Relaxed structures: Tl2PdF3Br

Shear strain was applied to Tl2PdF3Br between [001] and [100]. The strain is the decrease of the right angle between them, in hundredths of a radian. Indices refer to the conventional cell of the ordered crystal (Amm2). Only the atoms relaxed in the strained cells.

Tl2PdF3Br (Amm2), relaxed in HSE06 (VASP):
{"group": "Amm2", "cell": {"a": 3.9, "b": 10.074, "c": 8.445}, "sites": [["Br", "2b", 0.5, 0, 0.5652], ["F", "2b", 0.5, 0, 0.0426], ["F", "4e", 0.5, 0.1953, 0.2758], ["Pd", "2b", 0.5, 0, 0.2812], ["Tl", "4d", 0, 0.216, 0.003]]}

Tl2PdF3Br (Amm2), relaxed in AM05 (VASP):
{"group": "Amm2", "cell": {"a": 3.855, "b": 9.868, "c": 8.41}, "sites": [["Br", "2b", 0.5, 0, 0.5613], ["F", "2b", 0.5, 0, 0.0391], ["F", "4e", 0.5, 0.1996, 0.2742], ["Pd", "2b", 0.5, 0, 0.2788], ["Tl", "4d", 0, 0.2173, 0.0096]]}

Tl2PdF3Br (Amm2), relaxed in MS0 (VASP):
{"group": "Amm2", "cell": {"a": 3.879, "b": 10.044, "c": 8.145}, "sites": [["Br", "2b", 0.5, 0, 0.5774], ["F", "2b", 0.5, 0, 0.0348], ["F", "4e", 0.5, 0.1962, 0.2758], ["Pd", "2b", 0.5, 0, 0.2826], ["Tl", "4d", 0, 0.2124, 0.0002]]}

Tl2PdF3Br (Amm2), relaxed in vdW-DF-cx (SIESTA):
{"group": "Amm2", "cell": {"a": 3.855, "b": 9.967, "c": 8.0}, "sites": [["Br", "2b", 0.5, 0, 0.5831], ["F", "2b", 0.5, 0, 0.0262], ["F", "4e", 0.5, 0.1992, 0.2747], ["Pd", "2b", 0.5, 0, 0.2813], ["Tl", "4d", 0, 0.2125, 0.0033]]}

Tl2PdF3Br (Amm2), +2.25% shear strain between [001] and [100], relaxed in HSE06 (VASP):
{"group": "Cm", "cell": {"a": 8.448, "b": 10.074, "c": 3.901, "beta": 91.29}, "sites": [["Br", "2a", 0.4349, 0, 0.4996], ["F", "2a", 0.4574, 0.5, 0.4978], ["F", "4b", 0.2243, 0.3047, 0.5006], ["Pd", "2a", 0.2189, 0.5, 0.4996], ["Tl", "4b", 0.4968, 0.2842, 0.001]]}

Tl2PdF3Br (Amm2), +2.25% shear strain between [001] and [100], relaxed in PBEsol (GPAW):
{"group": "Cm", "cell": {"a": 8.183, "b": 9.774, "c": 3.798, "beta": 91.29}, "sites": [["Br", "2a", 0.4289, 0, 0.499], ["F", "2a", 0.4681, 0.5, 0.499], ["F", "4b", 0.2256, 0.2977, 0.5008], ["Pd", "2a", 0.2204, 0.5, 0.4998], ["Tl", "4b", 0.4923, 0.2841, 0.0003]]}

Tl2PdF3Br (Amm2), +2.25% shear strain between [001] and [100], relaxed in r2SCAN (VASP):
{"group": "Cm", "cell": {"a": 7.915, "b": 10.072, "c": 3.851, "beta": 91.29}, "sites": [["Br", "2a", 0.413, 0, 0.4999], ["F", "2a", 0.4725, 0.5, 0.4985], ["F", "4b", 0.2242, 0.3036, 0.5014], ["Pd", "2a", 0.2163, 0.5, 0.5001], ["Tl", "4b", 0.0015, 0.2091, 0.9994]]}

Tl2PdF3Br (Amm2), +2.25% shear strain between [001] and [100], relaxed in MS0 (VASP):
{"group": "Cm", "cell": {"a": 8.144, "b": 10.044, "c": 3.879, "beta": 91.29}, "sites": [["Br", "2a", 0.4224, 0, 0.4997], ["F", "2a", 0.465, 0.5, 0.4991], ["F", "4b", 0.2242, 0.3038, 0.5017], ["Pd", "2a", 0.2172, 0.5, 0.5003], ["Tl", "4b", 0.0001, 0.2122, 0.9988]]}

Tl2PdF3Br (Amm2), +2.25% shear strain between [001] and [100], relaxed in vdW-DF-cx (SIESTA):
{"group": "Cm", "cell": {"a": 8.003, "b": 9.967, "c": 3.855, "beta": 91.29}, "sites": [["Br", "2a", 0.417, 0, 0.4994], ["F", "2a", 0.4737, 0.5, 0.4987], ["F", "4b", 0.2254, 0.3008, 0.501], ["Pd", "2a", 0.2187, 0.5, 0.4997], ["Tl", "4b", 0.4965, 0.2875, 0.0001]]}

Tl2PdF3Br (Amm2), +4.5% shear strain between [001] and [100], relaxed in HSE06 (VASP):
{"group": "Cm", "cell": {"a": 8.45, "b": 10.074, "c": 3.901, "beta": 92.58}, "sites": [["Br", "2a", 0.4345, 0, 0.4979], ["F", "2a", 0.457, 0.5, 0.4984], ["F", "4b", 0.2239, 0.3047, 0.5022], ["Pd", "2a", 0.2185, 0.5, 0.5], ["Tl", "4b", 0.4977, 0.2846, 0.9996]]}

Tl2PdF3Br (Amm2), +4.5% shear strain between [001] and [100], relaxed in PBEsol (GPAW):
{"group": "Cm", "cell": {"a": 8.184, "b": 9.774, "c": 3.799, "beta": 92.58}, "sites": [["Br", "2a", 0.4289, 0, 0.4978], ["F", "2a", 0.468, 0.5, 0.4981], ["F", "4b", 0.2255, 0.2977, 0.5016], ["Pd", "2a", 0.2203, 0.5, 0.4996], ["Tl", "4b", 0.4926, 0.2844, 0.0006]]}

Tl2PdF3Br (Amm2), +4.5% shear strain between [001] and [100], relaxed in r2SCAN (VASP):
{"group": "Cm", "cell": {"a": 7.917, "b": 10.072, "c": 3.852, "beta": 92.58}, "sites": [["Br", "2a", 0.4129, 0, 0.5], ["F", "2a", 0.4722, 0.5, 0.4975], ["F", "4b", 0.224, 0.3036, 0.5029], ["Pd", "2a", 0.2161, 0.5, 0.5002], ["Tl", "4b", 0.002, 0.2088, 0.9983]]}

Tl2PdF3Br (Amm2), +4.5% shear strain between [001] and [100], relaxed in MS0 (VASP):
{"group": "Cm", "cell": {"a": 8.145, "b": 10.044, "c": 3.88, "beta": 92.58}, "sites": [["Br", "2a", 0.4223, 0, 0.4998], ["F", "2a", 0.4648, 0.5, 0.4981], ["F", "4b", 0.224, 0.3038, 0.5034], ["Pd", "2a", 0.217, 0.5, 0.5009], ["Tl", "4b", 0.0006, 0.212, 0.9972]]}

Tl2PdF3Br (Amm2), +4.5% shear strain between [001] and [100], relaxed in vdW-DF-cx (SIESTA):
{"group": "Cm", "cell": {"a": 8.004, "b": 9.967, "c": 3.856, "beta": 92.58}, "sites": [["Br", "2a", 0.417, 0, 0.4985], ["F", "2a", 0.4735, 0.5, 0.4983], ["F", "4b", 0.2253, 0.3008, 0.5021], ["Pd", "2a", 0.2185, 0.5, 0.4994], ["Tl", "4b", 0.4969, 0.2879, 0.9998]]}

Tl2PdF3Br (Amm2), +6.75% shear strain between [001] and [100], relaxed in HSE06 (VASP):
{"group": "Cm", "cell": {"a": 8.453, "b": 10.074, "c": 3.903, "beta": 93.87}, "sites": [["Br", "2a", 0.4344, 0, 0.4991], ["F", "2a", 0.4567, 0.5, 0.4993], ["F", "4b", 0.2237, 0.3047, 0.5056], ["Pd", "2a", 0.2183, 0.5, 0.5018], ["Tl", "4b", 0.4983, 0.2847, 0.9943]]}

Tl2PdF3Br (Amm2), +6.75% shear strain between [001] and [100], relaxed in PBEsol (GPAW):
{"group": "Cm", "cell": {"a": 8.187, "b": 9.774, "c": 3.8, "beta": 93.87}, "sites": [["Br", "2a", 0.4288, 0, 0.4972], ["F", "2a", 0.4678, 0.5, 0.4966], ["F", "4b", 0.2254, 0.2977, 0.5026], ["Pd", "2a", 0.2202, 0.5, 0.4996], ["Tl", "4b", 0.4929, 0.2847, 0.0007]]}

Tl2PdF3Br (Amm2), +6.75% shear strain between [001] and [100], relaxed in r2SCAN (VASP):
{"group": "Cm", "cell": {"a": 7.919, "b": 10.072, "c": 3.853, "beta": 93.87}, "sites": [["Br", "2a", 0.4126, 0, 0.5], ["F", "2a", 0.4717, 0.5, 0.4954], ["F", "4b", 0.2237, 0.3037, 0.5045], ["Pd", "2a", 0.2157, 0.5, 0.5002], ["Tl", "4b", 0.003, 0.208, 0.9977]]}

Tl2PdF3Br (Amm2), +6.75% shear strain between [001] and [100], relaxed in AM05 (VASP):
{"group": "Cm", "cell": {"a": 8.413, "b": 9.869, "c": 3.857, "beta": 93.87}, "sites": [["Br", "2a", 0.4386, 0, 0.4972], ["F", "2a", 0.4606, 0.5, 0.4987], ["F", "4b", 0.2258, 0.3006, 0.5019], ["Pd", "2a", 0.221, 0.5, 0.4998], ["Tl", "4b", 0.4907, 0.2832, 0.0002]]}

Tl2PdF3Br (Amm2), +6.75% shear strain between [001] and [100], relaxed in MS0 (VASP):
{"group": "Cm", "cell": {"a": 8.148, "b": 10.044, "c": 3.881, "beta": 93.87}, "sites": [["Br", "2a", 0.422, 0, 0.499], ["F", "2a", 0.4643, 0.5, 0.4972], ["F", "4b", 0.2237, 0.3038, 0.5053], ["Pd", "2a", 0.2167, 0.5, 0.5014], ["Tl", "4b", 0.0015, 0.2115, 0.9959]]}

Tl2PdF3Br (Amm2), +6.75% shear strain between [001] and [100], relaxed in vdW-DF-cx (SIESTA):
{"group": "Cm", "cell": {"a": 8.007, "b": 9.967, "c": 3.857, "beta": 93.87}, "sites": [["Br", "2a", 0.4166, 0, 0.4983], ["F", "2a", 0.473, 0.5, 0.4968], ["F", "4b", 0.2249, 0.3009, 0.5038], ["Pd", "2a", 0.2181, 0.5, 0.4994], ["Tl", "4b", 0.4979, 0.2884, 0.9989]]}
